Relaxed structures from a DFT study of W(CO)5 adsorbed on Si-terminated tetragonal WSi2(112)

They can include metastable forms and reference structures, such as a clean host or a free molecule. Learned potentials proposed many of the starting structures, and made any amorphous part.

A slab (C5O5Si80W33), relaxed in rev-vdW-DF2 with the first 64 atoms held:
123
Lattice="12.8777 0 0 -0.055 12.8776 0 0 0 27.5" pbc="T T F"
Si 3.079 3.092 6
Si 9.518 3.092 6
Si 6.285 6.311 6
Si 12.723 6.311 6
Si 3.051 9.531 6
Si 9.49 9.531 6
Si 6.257 12.75 6
Si 12.696 12.75 6
Si 5.51 2.3 6.67
Si 11.949 2.3 6.67
Si 2.277 5.519 6.67
Si 8.715 5.519 6.67
Si 5.482 8.739 6.67
Si 11.921 8.739 6.67
Si 2.249 11.958 6.67
Si 8.688 11.958 6.67
W 1.479 1.485 7.322
W 7.918 1.485 7.322
W 4.685 4.705 7.322
W 11.123 4.705 7.322
W 1.451 7.924 7.322
W 7.89 7.924 7.322
W 4.657 11.144 7.322
W 11.096 11.144 7.322
Si 3.887 0.671 7.973
Si 10.326 0.671 7.973
Si 0.654 3.89 7.973
Si 7.093 3.89 7.973
Si 3.86 7.109 7.973
Si 10.299 7.109 7.973
Si 0.626 10.329 7.973
Si 7.065 10.329 7.973
Si 3.085 3.098 8.643
Si 9.524 3.098 8.643
Si 6.29 6.317 8.643
Si 12.729 6.317 8.643
Si 3.057 9.537 8.643
Si 9.496 9.537 8.643
Si 6.263 12.756 8.643
Si 12.702 12.756 8.643
W 5.493 2.283 9.294
W 11.932 2.283 9.294
W 2.26 5.503 9.294
W 8.699 5.503 9.294
W 5.465 8.722 9.294
W 11.904 8.722 9.294
W 2.232 11.941 9.294
W 8.671 11.941 9.294
Si 1.462 1.469 9.946
Si 7.901 1.469 9.946
Si 4.668 4.688 9.946
Si 11.107 4.688 9.946
Si 1.435 7.907 9.946
Si 7.874 7.907 9.946
Si 4.64 11.127 9.946
Si 11.079 11.127 9.946
Si 3.893 0.676 10.616
Si 10.332 0.676 10.616
Si 0.66 3.896 10.616
Si 7.099 3.896 10.616
Si 3.866 7.115 10.616
Si 10.304 7.115 10.616
Si 0.632 10.335 10.616
Si 7.071 10.335 10.616
W 3.068 3.093 11.26
W 9.514 3.089 11.277
W 6.289 6.304 11.266
W 12.72 6.311 11.273
W 3.034 9.536 11.313
W 9.499 9.53 11.277
W 12.693 12.734 11.31
W 6.254 12.752 11.268
Si 5.512 2.307 11.869
Si 11.935 2.294 11.891
Si 2.267 5.52 11.867
Si 8.707 5.503 11.876
Si 5.47 8.745 11.873
Si 11.95 8.712 11.855
Si 2.26 11.939 11.898
Si 8.679 11.952 11.884
Si 1.467 1.519 12.655
Si 7.876 1.477 12.726
Si 4.652 4.681 12.74
Si 11.096 4.689 12.747
Si 7.859 7.884 12.691
Si 11.044 11.139 12.725
Si 1.416 7.894 12.823
Si 4.63 11.147 12.763
W 3.917 0.736 13.155
W 10.355 0.706 13.189
W 0.688 3.914 13.181
W 7.125 3.923 13.196
W 3.909 7.127 13.16
W 10.314 7.12 13.174
W 7.074 10.371 13.168
W 0.638 10.359 13.353
Si 3.043 3.102 13.879
Si 9.476 3.09 13.893
Si 6.273 6.287 13.885
Si 12.688 6.327 13.904
Si 3.173 9.46 13.937
Si 9.306 9.532 13.874
Si 6.172 12.764 13.886
Si 12.624 12.773 13.905
Si 11.519 9.058 14.311
Si 5.42 2.488 14.373
Si 11.839 2.544 14.406
Si 2.285 5.608 14.358
Si 8.747 5.606 14.392
Si 5.67 8.657 14.376
Si 8.506 12.279 14.395
Si 2.078 12.411 14.399
C 0.181 10.002 15.384
O 11.999 9.405 15.937
W 2.113 10.456 16.162
C 2.449 8.489 16.621
C 2.043 12.426 16.696
C 4.024 10.74 16.828
O 2.667 7.441 17.052
O 5.095 10.914 17.226
O 2.145 0.577 17.251
C 1.125 10.339 17.913
O 0.494 10.252 18.871

A slab (C5O5Si80W33), relaxed in rev-vdW-DF2 with the first 64 atoms held:
123
Lattice="12.8777 0 0 -0.055 12.8776 0 0 0 27.5" pbc="T T F"
Si 3.079 3.092 6
Si 9.518 3.092 6
Si 6.285 6.311 6
Si 12.723 6.311 6
Si 3.051 9.531 6
Si 9.49 9.531 6
Si 6.257 12.75 6
Si 12.696 12.75 6
Si 5.51 2.3 6.67
Si 11.949 2.3 6.67
Si 2.277 5.519 6.67
Si 8.715 5.519 6.67
Si 5.482 8.739 6.67
Si 11.921 8.739 6.67
Si 2.249 11.958 6.67
Si 8.688 11.958 6.67
W 1.479 1.485 7.322
W 7.918 1.485 7.322
W 4.685 4.705 7.322
W 11.123 4.705 7.322
W 1.451 7.924 7.322
W 7.89 7.924 7.322
W 4.657 11.144 7.322
W 11.096 11.144 7.322
Si 3.887 0.671 7.973
Si 10.326 0.671 7.973
Si 0.654 3.89 7.973
Si 7.093 3.89 7.973
Si 3.86 7.109 7.973
Si 10.299 7.109 7.973
Si 0.626 10.329 7.973
Si 7.065 10.329 7.973
Si 3.085 3.098 8.643
Si 9.524 3.098 8.643
Si 6.29 6.317 8.643
Si 12.729 6.317 8.643
Si 3.057 9.537 8.643
Si 9.496 9.537 8.643
Si 6.263 12.756 8.643
Si 12.702 12.756 8.643
W 5.493 2.283 9.294
W 11.932 2.283 9.294
W 2.26 5.503 9.294
W 8.699 5.503 9.294
W 5.465 8.722 9.294
W 11.904 8.722 9.294
W 2.232 11.941 9.294
W 8.671 11.941 9.294
Si 1.462 1.469 9.946
Si 7.901 1.469 9.946
Si 4.668 4.688 9.946
Si 11.107 4.688 9.946
Si 1.435 7.907 9.946
Si 7.874 7.907 9.946
Si 4.64 11.127 9.946
Si 11.079 11.127 9.946
Si 3.893 0.676 10.616
Si 10.332 0.676 10.616
Si 0.66 3.896 10.616
Si 7.099 3.896 10.616
Si 3.866 7.115 10.616
Si 10.304 7.115 10.616
Si 0.632 10.335 10.616
Si 7.071 10.335 10.616
W 3.101 3.103 11.337
W 9.513 3.084 11.258
W 6.283 6.31 11.265
W 12.711 6.318 11.272
W 3.046 9.525 11.263
W 9.486 9.526 11.274
W 6.263 12.744 11.276
W 12.691 12.742 11.265
Si 11.941 2.292 11.864
Si 2.276 5.509 11.874
Si 8.709 5.524 11.871
Si 5.467 8.74 11.88
Si 11.909 8.734 11.872
Si 8.681 11.942 11.875
Si 2.246 11.96 11.918
Si 5.495 2.279 11.96
Si 7.946 1.467 12.624
Si 4.72 4.719 12.657
Si 11.08 4.669 12.749
Si 1.408 7.914 12.719
Si 7.866 7.883 12.747
Si 11.078 11.12 12.74
Si 1.422 1.396 12.792
Si 4.627 11.109 12.758
W 10.342 0.701 13.186
W 0.648 3.946 13.168
W 7.148 3.91 13.169
W 3.888 7.128 13.178
W 10.32 7.148 13.191
W 0.648 10.351 13.186
W 7.095 10.363 13.186
W 3.914 0.695 13.255
Si 2.835 3.026 13.904
Si 9.511 3.05 13.875
Si 6.274 6.229 13.887
Si 12.653 6.322 13.892
Si 3.063 9.443 13.866
Si 9.477 9.51 13.889
Si 6.221 12.683 13.899
Si 12.69 12.702 13.903
Si 2.105 5.796 14.348
Si 12.062 2.278 14.358
Si 8.884 5.441 14.368
Si 5.73 8.602 14.384
Si 11.931 8.851 14.382
Si 8.826 11.911 14.376
Si 6.004 2.106 14.516
Si 2.479 11.698 14.507
C 4.307 1.929 15.249
O 3.65 3.22 15.352
W 3.573 0.178 16.329
C 1.747 1.015 16.61
C 5.282 12.032 16.598
O 0.711 1.426 16.94
O 6.176 11.414 17.012
C 2.828 11.557 17.515
C 4.123 1.263 17.946
O 2.425 10.698 18.178
O 4.412 1.918 18.85

A slab (C5O5Si80W33), relaxed in rev-vdW-DF2 with the first 64 atoms held:
123
Lattice="12.8777 0 0 -0.055 12.8776 0 0 0 27.5" pbc="T T F"
Si 3.079 3.092 6
Si 9.518 3.092 6
Si 6.285 6.311 6
Si 12.723 6.311 6
Si 3.051 9.531 6
Si 9.49 9.531 6
Si 6.257 12.75 6
Si 12.696 12.75 6
Si 5.51 2.3 6.67
Si 11.949 2.3 6.67
Si 2.277 5.519 6.67
Si 8.715 5.519 6.67
Si 5.482 8.739 6.67
Si 11.921 8.739 6.67
Si 2.249 11.958 6.67
Si 8.688 11.958 6.67
W 1.479 1.485 7.322
W 7.918 1.485 7.322
W 4.685 4.705 7.322
W 11.123 4.705 7.322
W 1.451 7.924 7.322
W 7.89 7.924 7.322
W 4.657 11.144 7.322
W 11.096 11.144 7.322
Si 3.887 0.671 7.973
Si 10.326 0.671 7.973
Si 0.654 3.89 7.973
Si 7.093 3.89 7.973
Si 3.86 7.109 7.973
Si 10.299 7.109 7.973
Si 0.626 10.329 7.973
Si 7.065 10.329 7.973
Si 3.085 3.098 8.643
Si 9.524 3.098 8.643
Si 6.29 6.317 8.643
Si 12.729 6.317 8.643
Si 3.057 9.537 8.643
Si 9.496 9.537 8.643
Si 6.263 12.756 8.643
Si 12.702 12.756 8.643
W 5.493 2.283 9.294
W 11.932 2.283 9.294
W 2.26 5.503 9.294
W 8.699 5.503 9.294
W 5.465 8.722 9.294
W 11.904 8.722 9.294
W 2.232 11.941 9.294
W 8.671 11.941 9.294
Si 1.462 1.469 9.946
Si 7.901 1.469 9.946
Si 4.668 4.688 9.946
Si 11.107 4.688 9.946
Si 1.435 7.907 9.946
Si 7.874 7.907 9.946
Si 4.64 11.127 9.946
Si 11.079 11.127 9.946
Si 3.893 0.676 10.616
Si 10.332 0.676 10.616
Si 0.66 3.896 10.616
Si 7.099 3.896 10.616
Si 3.866 7.115 10.616
Si 10.304 7.115 10.616
Si 0.632 10.335 10.616
Si 7.071 10.335 10.616
W 3.076 3.091 11.265
W 9.514 3.092 11.267
W 6.28 6.307 11.268
W 12.723 6.309 11.273
W 3.038 9.529 11.276
W 9.491 9.527 11.266
W 6.261 12.746 11.261
W 12.695 12.748 11.272
Si 5.512 2.297 11.873
Si 11.939 2.295 11.88
Si 2.264 5.521 11.873
Si 8.706 5.511 11.884
Si 11.907 8.748 11.859
Si 5.463 8.756 11.87
Si 2.269 11.934 11.87
Si 8.684 11.955 11.876
Si 1.461 1.492 12.683
Si 4.674 4.669 12.736
Si 11.092 4.681 12.74
Si 7.87 7.897 12.741
Si 7.897 1.45 12.755
Si 1.448 7.895 12.775
Si 4.613 11.112 12.847
Si 11.079 11.106 12.785
W 3.917 0.71 13.168
W 10.352 0.709 13.182
W 0.688 3.911 13.186
W 7.121 3.919 13.189
W 3.896 7.141 13.178
W 10.314 7.129 13.168
W 0.657 10.378 13.229
W 7.101 10.358 13.174
Si 3.082 3.03 13.888
Si 9.497 3.09 13.881
Si 12.726 6.238 13.892
Si 6.283 6.276 13.881
Si 3.055 9.502 13.95
Si 9.496 9.496 13.886
Si 6.26 12.712 13.873
Si 12.644 12.769 13.86
Si 12.109 8.585 14.311
Si 5.669 2.23 14.38
Si 11.909 2.442 14.397
Si 2.55 5.381 14.36
Si 8.787 5.559 14.412
Si 5.666 8.665 14.35
Si 8.846 11.9 14.386
Si 2.092 12.277 14.365
W 1.884 10.549 16.434
C 12.7 10.703 16.53
C 1.812 8.491 16.599
C 3.919 10.633 16.631
O 11.586 10.874 16.785
O 1.762 7.372 16.873
O 5.039 10.776 16.872
C 1.927 12.552 16.865
O 2.01 0.755 17.281
C 1.831 10.443 18.427
O 1.803 10.383 19.58

A slab (C5O5Si80W33), relaxed in rev-vdW-DF2 with the first 64 atoms held:
123
Lattice="12.8777 0 0 -0.055 12.8776 0 0 0 27.5" pbc="T T F"
Si 3.079 3.092 6
Si 9.518 3.092 6
Si 6.285 6.311 6
Si 12.723 6.311 6
Si 3.051 9.531 6
Si 9.49 9.531 6
Si 6.257 12.75 6
Si 12.696 12.75 6
Si 5.51 2.3 6.67
Si 11.949 2.3 6.67
Si 2.277 5.519 6.67
Si 8.715 5.519 6.67
Si 5.482 8.739 6.67
Si 11.921 8.739 6.67
Si 2.249 11.958 6.67
Si 8.688 11.958 6.67
W 1.479 1.485 7.322
W 7.918 1.485 7.322
W 4.685 4.705 7.322
W 11.123 4.705 7.322
W 1.451 7.924 7.322
W 7.89 7.924 7.322
W 4.657 11.144 7.322
W 11.096 11.144 7.322
Si 3.887 0.671 7.973
Si 10.326 0.671 7.973
Si 0.654 3.89 7.973
Si 7.093 3.89 7.973
Si 3.86 7.109 7.973
Si 10.299 7.109 7.973
Si 0.626 10.329 7.973
Si 7.065 10.329 7.973
Si 3.085 3.098 8.643
Si 9.524 3.098 8.643
Si 6.29 6.317 8.643
Si 12.729 6.317 8.643
Si 3.057 9.537 8.643
Si 9.496 9.537 8.643
Si 6.263 12.756 8.643
Si 12.702 12.756 8.643
W 5.493 2.283 9.294
W 11.932 2.283 9.294
W 2.26 5.503 9.294
W 8.699 5.503 9.294
W 5.465 8.722 9.294
W 11.904 8.722 9.294
W 2.232 11.941 9.294
W 8.671 11.941 9.294
Si 1.462 1.469 9.946
Si 7.901 1.469 9.946
Si 4.668 4.688 9.946
Si 11.107 4.688 9.946
Si 1.435 7.907 9.946
Si 7.874 7.907 9.946
Si 4.64 11.127 9.946
Si 11.079 11.127 9.946
Si 3.893 0.676 10.616
Si 10.332 0.676 10.616
Si 0.66 3.896 10.616
Si 7.099 3.896 10.616
Si 3.866 7.115 10.616
Si 10.304 7.115 10.616
Si 0.632 10.335 10.616
Si 7.071 10.335 10.616
W 3.074 3.084 11.258
W 9.54 3.103 11.337
W 6.272 6.318 11.272
W 12.722 6.31 11.265
W 3.046 9.525 11.274
W 9.484 9.526 11.264
W 6.252 12.742 11.266
W 12.702 12.744 11.276
Si 5.5 2.293 11.864
Si 2.27 5.524 11.871
Si 8.714 5.51 11.874
Si 5.47 8.733 11.872
Si 11.905 8.741 11.879
Si 2.243 11.941 11.875
Si 8.686 11.959 11.92
Si 11.934 2.279 11.961
Si 1.507 1.467 12.623
Si 4.642 4.669 12.75
Si 11.159 4.719 12.656
Si 1.429 7.882 12.745
Si 7.847 7.915 12.72
Si 4.638 11.12 12.739
Si 7.864 1.397 12.786
Si 11.065 11.109 12.761
W 3.902 0.7 13.186
W 0.71 3.91 13.169
W 7.087 3.947 13.168
W 3.881 7.149 13.19
W 10.326 7.128 13.178
W 0.657 10.362 13.185
W 7.085 10.352 13.185
W 10.352 0.696 13.258
Si 3.073 3.046 13.876
Si 9.274 3.029 13.902
Si 12.712 6.224 13.889
Si 6.214 6.322 13.892
Si 9.503 9.445 13.867
Si 3.038 9.511 13.889
Si 6.251 12.7 13.905
Si 12.66 12.682 13.901
Si 8.543 5.798 14.347
Si 5.642 2.261 14.356
Si 2.457 5.431 14.366
Si 12.181 8.592 14.38
Si 5.488 8.856 14.382
Si 2.384 11.913 14.376
Si 12.447 2.104 14.517
Si 8.911 11.7 14.514
C 10.747 1.932 15.241
O 10.097 3.226 15.345
W 10 0.19 16.331
C 8.204 1.091 16.619
C 11.652 11.953 16.581
O 7.182 1.532 16.952
O 12.512 11.277 16.976
C 9.181 11.636 17.555
C 10.651 1.262 17.92
O 8.723 10.824 18.24
O 11.014 1.905 18.805

A slab (Si80W32), relaxed in rev-vdW-DF2 with the first 64 atoms held:
112
Lattice="12.8777 0 0 -0.055 12.8776 0 0 0 22.5" pbc="T T F"
Si 3.079 3.092 6
Si 9.518 3.092 6
Si 6.285 6.311 6
Si 12.723 6.311 6
Si 3.051 9.531 6
Si 9.49 9.531 6
Si 6.257 12.75 6
Si 12.696 12.75 6
Si 5.51 2.3 6.67
Si 11.949 2.3 6.67
Si 2.277 5.519 6.67
Si 8.715 5.519 6.67
Si 5.482 8.739 6.67
Si 11.921 8.739 6.67
Si 2.249 11.958 6.67
Si 8.688 11.958 6.67
W 1.479 1.485 7.322
W 7.918 1.485 7.322
W 4.685 4.705 7.322
W 11.123 4.705 7.322
W 1.451 7.924 7.322
W 7.89 7.924 7.322
W 4.657 11.144 7.322
W 11.096 11.144 7.322
Si 3.887 0.671 7.973
Si 10.326 0.671 7.973
Si 0.654 3.89 7.973
Si 7.093 3.89 7.973
Si 3.86 7.109 7.973
Si 10.299 7.109 7.973
Si 0.626 10.329 7.973
Si 7.065 10.329 7.973
Si 3.085 3.098 8.643
Si 9.524 3.098 8.643
Si 6.29 6.317 8.643
Si 12.729 6.317 8.643
Si 3.057 9.537 8.643
Si 9.496 9.537 8.643
Si 6.263 12.756 8.643
Si 12.702 12.756 8.643
W 5.493 2.283 9.294
W 11.932 2.283 9.294
W 2.26 5.503 9.294
W 8.699 5.503 9.294
W 5.465 8.722 9.294
W 11.904 8.722 9.294
W 2.232 11.941 9.294
W 8.671 11.941 9.294
Si 1.462 1.469 9.946
Si 7.901 1.469 9.946
Si 4.668 4.688 9.946
Si 11.107 4.688 9.946
Si 1.435 7.907 9.946
Si 7.874 7.907 9.946
Si 4.64 11.127 9.946
Si 11.079 11.127 9.946
Si 3.893 0.676 10.616
Si 10.332 0.676 10.616
Si 0.66 3.896 10.616
Si 7.099 3.896 10.616
Si 3.866 7.115 10.616
Si 10.304 7.115 10.616
Si 0.632 10.335 10.616
Si 7.071 10.335 10.616
W 3.078 3.091 11.263
W 9.517 3.091 11.264
W 6.283 6.31 11.263
W 12.722 6.31 11.264
W 3.05 9.53 11.263
W 9.489 9.53 11.263
W 6.256 12.749 11.263
W 12.695 12.749 11.263
Si 5.507 2.296 11.88
Si 11.946 2.297 11.88
Si 2.274 5.516 11.88
Si 8.712 5.516 11.88
Si 5.48 8.736 11.88
Si 11.919 8.736 11.88
Si 2.247 11.954 11.88
Si 8.685 11.955 11.88
Si 1.455 1.463 12.77
Si 7.894 1.464 12.771
Si 4.661 4.683 12.77
Si 11.1 4.683 12.769
Si 1.428 7.903 12.771
Si 7.867 7.902 12.77
Si 4.633 11.121 12.773
Si 11.072 11.122 12.769
W 3.918 0.701 13.18
W 10.358 0.701 13.18
W 0.685 3.921 13.18
W 7.124 3.92 13.18
W 3.891 7.14 13.179
W 10.329 7.14 13.18
W 0.657 10.359 13.179
W 7.097 10.359 13.179
Si 3.069 3.09 13.877
Si 9.509 3.088 13.878
Si 6.277 6.309 13.877
Si 12.713 6.31 13.878
Si 3.043 9.528 13.878
Si 9.481 9.529 13.877
Si 6.247 12.749 13.877
Si 12.687 12.747 13.877
Si 5.531 2.376 14.392
Si 11.978 2.369 14.392
Si 2.301 5.593 14.392
Si 8.752 5.581 14.393
Si 5.518 8.8 14.392
Si 11.946 8.813 14.392
Si 2.277 12.028 14.392
Si 8.714 12.029 14.392
